Relaxed structures: P42/mnm MoO2(101) on Fm-3m Pd(111)

1 cell of MoO2(101) on 4 of Pd(111), with [010] along [1-21]; the film is strained by −1.7% and −2.8% in the plane and +2.4% along its normal. The learned potential PET-MAD placed the film on the substrate, for up to three pairs of terminations. DFT then relaxed up to 6 Å on each side of the interface, with the rest of the substrate held and the rest of the film rigid, and the same atoms of each slab alone.

The interface (10 Mo, 20 O and 24 Pd atoms), relaxed in r2SCAN+rVV10:
54
Lattice="0 4.7731 0 -5.5115 0 0 0 0 38.4" pbc="T T F"
Pd -4.131 0.795 7.179
Pd -1.375 0.795 7.179
Pd -5.509 3.182 7.179
Pd -2.753 3.182 7.179
Pd -5.511 1.588 9.434
Pd -2.755 1.588 9.434
Pd -4.133 3.974 9.434
Pd -1.377 3.974 9.434
Pd -2.756 0 11.661
Pd 0 0 11.661
Pd -4.134 2.387 11.661
Pd -1.378 2.387 11.661
Pd -4.127 0.807 13.894
Pd -1.373 0.802 13.902
Pd -2.757 3.193 13.895
Pd -0.002 3.195 13.903
Pd -5.494 1.595 16.123
Pd -2.736 1.589 16.123
Pd -4.145 3.995 16.152
Pd -1.391 4 16.162
Pd -4.135 2.399 18.34
Pd -1.372 2.378 18.341
Pd -2.833 0.017 18.512
Pd -0.081 4.764 18.509
O -0.685 2.176 20.376
O -3.445 2.596 20.378
Mo -4.664 1.122 20.669
Mo -1.907 3.657 20.665
O -2.965 0.279 21.566
O -0.211 4.493 21.565
O -4.642 2.072 22.634
O -1.887 2.703 22.627
Mo -2.945 1.243 23.364
Mo -0.19 3.53 23.363
O -1.391 0.18 23.973
O -4.149 4.595 23.972
O -3.403 2.221 25.026
O -0.648 2.552 25.026
Mo -1.845 1.194 25.619
Mo -4.601 3.58 25.618
O -0.213 0.245 26.422
O -2.968 4.525 26.415
O -1.809 2.153 27.391
O -4.563 2.618 27.388
Mo -0.178 1.257 28.214
Mo -2.935 3.512 28.213
O -4.171 0.12 28.804
O -1.416 4.651 28.808
O -0.534 2.29 29.923
O -3.289 2.481 29.917
Mo -4.569 1.04 30.426
Mo -1.812 3.726 30.428
O -3.03 0.098 31.222
O -0.274 4.676 31.223

The strained slab of P42/mnm MoO2(101) alone (10 Mo and 20 O atoms), relaxed in r2SCAN+rVV10:
30
Lattice="0 4.7731 0 -5.5115 0 0 0 0 25.6" pbc="T T F"
O -0.639 2.299 7.344
O -3.396 2.464 7.343
Mo -4.737 1.245 7.896
Mo -1.981 3.517 7.896
O -2.914 0.23 8.648
O -0.158 4.533 8.648
O -4.587 2.132 9.65
O -1.833 2.632 9.65
Mo -2.947 1.203 10.459
Mo -0.192 3.559 10.459
O -1.398 0.153 11.057
O -4.154 4.609 11.057
O -3.395 2.231 12.092
O -0.64 2.531 12.092
Mo -1.85 1.188 12.701
Mo -4.607 3.575 12.7
O -0.219 0.239 13.504
O -2.974 4.519 13.497
O -1.814 2.147 14.473
O -4.569 2.612 14.47
Mo -0.184 1.252 15.297
Mo -2.941 3.506 15.295
O -4.176 0.114 15.887
O -1.421 4.646 15.89
O -0.54 2.284 17.005
O -3.295 2.476 16.999
Mo -4.574 1.035 17.508
Mo -1.818 3.721 17.51
O -3.036 0.092 18.304
O -0.28 4.67 18.305
